Relaxed structures from a DFT study of gaseous GeCl; name: chlorogermylidyne radical

They can include metastable forms and fragments. An ion may have rearranged or come apart. Learned potentials proposed many of the starting structures.

The cation of GeCl (1 Cl and 1 Ge atoms, charge +1, singlet), relaxed in ωB97X-D3(BJ):
2
pbc="F F F"
Ge -0.814 0.077 0.619
Cl 0.814 -0.077 -0.619

The anion of GeCl (1 Cl and 1 Ge atoms, charge -1, triplet), relaxed in ωB97X-D3(BJ):
2
pbc="F F F"
Ge -0.943 0.101 0.685
Cl 0.943 -0.101 -0.685
